Relaxed surfaces of SnTiO4 (Cmmm)

Miller indices refer to the conventional cell with roughly a = 6.6 Å, b = 6.6 Å, c = 3.1 Å. A slab's termination, or an adsorbate's site, needn't be the most stable one. Unless it was free, the lattice is the bulk crystal's, which may come from another functional.

A (100) slab (20 O, 5 Sn and 5 Ti atoms), relaxed in r2SCAN+rVV10 with the first 16 atoms held:
30
Lattice="3.0685 0 0 0 6.6009 0 0 0 30.4281" pbc="T T F"
Sn 0 0 11.902
O 1.534 1.342 11.902
Ti 1.534 3.3 11.902
O 1.534 5.258 11.902
O 0 3.3 13.143
O 0 0 13.973
Ti 1.534 0 15.214
O 1.534 1.958 15.214
Sn 0 3.3 15.214
O 1.534 4.643 15.214
O 0 0 16.455
O 0 3.3 17.285
Sn 0 0 18.526
O 1.534 1.342 18.526
Ti 1.534 3.3 18.526
O 1.534 5.258 18.526
O 0 0 7.404
Ti 1.534 0 8.436
O 1.534 2.028 8.359
O 1.534 4.573 8.359
Sn 0 3.3 8.663
O 0 0 9.854
O 0 3.3 10.651
O 0 3.3 19.777
O 0 0 20.574
Sn 0 3.3 21.765
Ti 1.534 0 21.992
O 1.534 2.028 22.069
O 1.534 4.573 22.069
O 0 0 23.025

A (110) slab (12 O, 3 Sn and 3 Ti atoms), relaxed in r2SCAN+rVV10 with the first 6 atoms held:
18
Lattice="3.0685 0 0 0 4.6755 0 0 0 28.2154" pbc="T T F"
O 0 3.209 12.025
Ti 1.534 2.33 12.901
O 0 1.451 13.777
O 1.534 3.712 14.288
Sn 0 4.66 15.239
O 1.534 0.932 16.19
O 0 2.965 7.342
Ti 1.534 2.433 8.25
O 0 1.275 9.02
O 1.534 3.631 9.658
Sn 0 0.006 10.564
O 1.534 0.937 11.522
O 0 3.207 16.728
Ti 1.534 2.319 17.587
O 0 1.389 18.427
O 1.534 3.567 19.065
Sn 0 0.029 19.938
O 1.534 0.63 21.017

A (100) slab (28 O, 7 Sn and 7 Ti atoms), relaxed in r2SCAN+rVV10 with the first 8 atoms held:
42
Lattice="3.0685 0 0 0 6.6009 0 0 0 37.0515" pbc="T T F"
O 0 0 16.455
O 0 3.3 17.285
Sn 0 0 18.526
O 1.534 1.342 18.526
Ti 1.534 3.3 18.526
O 1.534 5.258 18.526
O 0 3.3 19.766
O 0 0 20.597
O 0 0 7.357
Ti 1.534 0 8.384
O 1.534 2.026 8.379
O 1.534 4.575 8.379
Sn 0 3.3 8.716
O 0 0 9.809
O 0 3.3 10.693
Sn 0 0 11.826
O 1.534 1.36 11.921
O 1.534 5.241 11.921
Ti 1.534 3.3 11.984
O 0 3.3 13.168
O 0 0 13.951
Ti 1.534 0 15.186
O 1.534 1.962 15.21
Sn 0 3.3 15.241
O 1.534 4.639 15.21
O 1.534 1.962 21.842
Sn 0 3.3 21.81
O 1.534 4.639 21.842
Ti 1.534 0 21.865
O 0 0 23.1
O 0 3.3 23.884
O 1.534 1.36 25.131
Ti 1.534 3.3 25.067
O 1.534 5.241 25.131
Sn 0 0 25.226
O 0 3.3 26.358
O 0 0 27.243
Sn 0 3.3 28.336
Ti 1.534 0 28.667
O 1.534 2.026 28.673
O 1.534 4.575 28.673
O 0 0 29.695
